Crystal record: Sr5CaHfO8 (Immm)

Sr5CaHfO8 was derived from Sr6HfO8 (Fm-3m; itself a constructed crystal) by replacing 16.7% of the Sr by Ca in an ordered pattern.

How was it computed?
Structure relaxed by r2SCAN in the program VASP. Also run on that structure: the hybrid HSE06 (Quantum ESPRESSO). Relaxed separately: PBEsol (VASP).

Computing times, on virtual CPUs of a shared Intel Xeon server
Method | k-points | One run
r2SCAN (VASP) | 4×4×4 | not given
PBEsol (VASP) | 4×4×4 | not given
HSE06 (Quantum ESPRESSO) | 2×2×2 | 12 min on 12 CPUs
One run is the wall time to compute the 15-atom cell from scratch, at fixed geometry with those k-points, plus any analysis of its bands, orbitals and charges, which differs between methods.

Where are the atoms?
data_Sr5CaHfO8
_symmetry_space_group_name_H-M 'Immm'
_symmetry_Int_Tables_number 71
_cell_length_a 7.04
_cell_length_b 7.184
_cell_length_c 10.036
_cell_angle_alpha 90
_cell_angle_beta 90
_cell_angle_gamma 90
loop_
_atom_site_label
_atom_site_fract_x
_atom_site_fract_y
_atom_site_fract_z
O1 0.5 0 0.2444
O2 0 0 0.2096
O3 0.215 0.2068 0
Ca1 0.5 0 0
Sr1 0.25 0.25 0.25
Sr2 0 0.5 0
Hf1 0 0 0

What is known of its stability?
At 0 K, PBEsol finds no imaginary vibration at the zone centre. Its r2SCAN energy of mixing from Sr6HfO8 and Ca6HfO8 in the Fm-3m structure is +13 meV/atom.

What does the calculation predict?
Band gap (eV): r2SCAN gives 4.18, HSE06 gives 5.07, PBEsol gives 3.73
Formation energy (eV/atom): r2SCAN gives −3.245, PBEsol gives −3.053
Volume per atom (Å³): r2SCAN gives 16.92, PBEsol gives 16.60
Mean static permittivity: PBEsol gives 15.4
Bulk modulus (GPa): r2SCAN gives 96, PBEsol gives 96

In r2SCAN the gap is nearly direct; the valence edge is mainly O p; the conduction edge is mainly O s, Sr d, Sr s and O p.